Relaxed point defects in YBO3 (C2/c)

Each is one defect in a periodic cell, named by the atoms that it adds and removes. Nearby atoms may have rearranged, and its site needn't be the most stable one. Unless it was free, the lattice is the bulk crystal's, which may come from another functional.

One interstitial H atom (B18HO54Y18, charge +1), loosely relaxed in r2SCAN:
91
Lattice="-3.7145 0 8.8105 11.3246 0 0.0067 5.6623 9.8249 0.0033" pbc="T T T"
Y 8.473 4.92 0.037
Y 12.283 4.877 0.019
Y 4.668 4.965 0.026
Y 10.34 8.227 0.032
Y 14.151 8.185 0.012
Y 6.618 1.59 0.052
O 0.976 0.564 0.793
O 6.674 3.871 0.933
O 12.354 7.163 0.926
O 4.67 0.432 0.984
O 8.408 0.618 1
O 10.371 3.707 0.983
O 2.687 3.865 1.014
O 4.736 7.006 0.972
O 8.374 7.168 1.002
B 0.393 0.226 2.061
B 9.029 0.251 2.249
O 10.415 0.88 2.248
B 4.688 1.136 2.235
O 5.906 2.022 2.217
B 6.065 3.521 2.198
O 4.69 4.136 2.22
B 10.389 4.438 2.221
O 9.155 5.303 2.232
O 11.614 5.306 2.207
B 9.014 6.802 2.246
B 11.754 6.803 2.192
O 10.381 7.434 2.227
B 4.737 7.714 2.222
O 5.974 8.604 2.247
O 14.836 8.582 2.241
O 3.419 1.99 2.256
B 3.317 3.517 2.259
H 1.957 1.221 2.606
O 1.264 0.765 3.168
O 6.704 3.883 3.445
O 12.391 7.159 3.442
O 4.721 0.44 3.496
O 8.423 0.621 3.507
O 10.406 3.731 3.482
O 2.748 3.865 3.543
O 4.76 6.981 3.465
O 8.409 7.145 3.521
Y 6.635 1.633 4.413
Y 10.383 1.741 4.434
Y 8.48 4.878 4.421
Y 12.288 4.931 4.424
Y 4.751 4.955 4.411
Y 14.142 8.146 4.418
Y 10.433 8.214 4.425
Y 6.616 8.077 4.463
Y 2.943 1.626 4.599
O 10.496 5.948 5.335
O 4.879 9.276 5.277
O 0.893 2.619 5.411
O 4.847 2.666 5.372
O 8.507 2.842 5.362
O 6.509 5.946 5.415
O 2.843 6.119 5.372
O 12.195 9.222 5.389
O 8.462 9.387 5.38
O -1.569 1.264 6.59
O 7.299 1.254 6.632
B 8.518 2.127 6.622
B 4.251 3.063 6.644
O 1.627 4.524 6.629
O 4.1 4.542 6.609
B 2.859 5.397 6.621
O 8.523 5.665 6.625
B 9.891 6.304 6.602
O 9.744 7.806 6.608
B 8.513 8.67 6.637
O 2.892 8.95 6.589
B 4.26 9.591 6.563
B 12.83 9.575 6.639
O 2.879 2.422 6.695
B 1.491 3.033 6.664
B 7.158 6.29 6.675
O 7.293 7.789 6.663
O 4.898 9.225 7.804
O 0.882 2.688 7.927
O 4.883 2.706 7.876
O 8.545 2.852 7.86
O 6.554 5.932 7.934
O 10.53 5.951 7.852
O 2.872 6.103 7.874
O 12.225 9.203 7.896
O 8.545 9.399 7.88
Y -0.884 1.647 8.761
Y 6.62 1.693 8.81
Y 2.91 8.128 8.782

One interstitial H atom (B18HO54Y18, charge -1), loosely relaxed in r2SCAN:
91
Lattice="-3.7145 0 8.8105 11.3246 0 0.0067 5.6623 9.8249 0.0033" pbc="T T T"
Y 8.494 4.902 0.008
Y 4.678 4.977 0.007
Y 10.33 8.236 0.013
Y 14.143 8.215 0.044
Y 10.359 1.651 0.117
O 4.717 0.456 0.949
O 0.999 0.66 0.869
O 10.391 3.741 0.95
O 6.688 3.89 0.907
O 12.344 7.166 0.908
O 8.213 0.5 0.983
O 2.718 3.897 0.987
O 4.722 7 0.955
O 8.384 7.097 0.967
H 8.075 9.404 2.121
B 1.241 0.008 2.153
B 8.926 0.328 2.249
B 4.725 1.169 2.205
O 10.069 1.15 2.229
O 3.495 2.04 2.218
O 5.948 2.045 2.198
B 3.354 3.534 2.232
B 6.09 3.535 2.18
O 4.72 4.173 2.204
B 10.402 4.437 2.212
O 9.163 5.28 2.23
O 11.628 5.313 2.193
B 9.007 6.776 2.233
B 11.75 6.806 2.179
O 10.372 7.428 2.208
B 4.778 7.747 2.202
O 6.081 8.514 2.185
O 14.899 8.617 2.231
O 1.045 0.656 3.441
O 6.725 3.902 3.425
O 12.387 7.17 3.422
O 4.745 0.451 3.456
O 8.253 0.497 3.54
O 10.435 3.746 3.477
O 2.753 3.889 3.502
O 4.769 6.999 3.453
O 8.411 7.109 3.514
Y 10.442 1.647 4.313
Y 2.818 1.595 4.419
Y 6.603 1.631 4.441
Y 8.493 4.861 4.418
Y 12.282 4.915 4.415
Y 4.763 4.968 4.402
Y 6.616 8.165 4.41
Y 10.418 8.233 4.408
Y 14.149 8.159 4.387
O 4.828 2.684 5.324
O 10.508 5.96 5.326
O 4.834 9.212 5.308
O 0.861 2.674 5.375
O 8.488 2.832 5.353
O 6.515 5.931 5.4
O 2.851 6.113 5.353
O 12.139 9.21 5.437
O 8.506 9.374 5.351
O -1.57 1.247 6.573
O 7.294 1.248 6.645
B 8.523 2.112 6.606
O 2.858 2.402 6.61
B 1.485 3.035 6.624
B 4.234 3.03 6.599
O 1.633 4.534 6.621
O 4.093 4.531 6.603
B 2.865 5.4 6.604
O 8.53 5.669 6.608
B 7.158 6.296 6.641
B 9.901 6.309 6.595
O 7.289 7.791 6.624
O 9.75 7.802 6.615
B 8.517 8.665 6.609
O 2.858 8.942 6.597
B 4.226 9.582 6.57
B 12.809 9.581 6.661
O 4.866 2.668 7.845
O 10.534 5.935 7.836
O 4.867 9.216 7.823
O 8.509 9.395 7.841
O 0.877 2.692 7.892
O 8.566 2.846 7.851
O 6.56 5.94 7.909
O 2.878 6.116 7.853
O 12.229 9.216 7.938
Y -0.9 1.641 8.793
Y 2.882 1.594 8.8
Y 8.571 4.869 8.805
Y 2.908 8.13 8.793
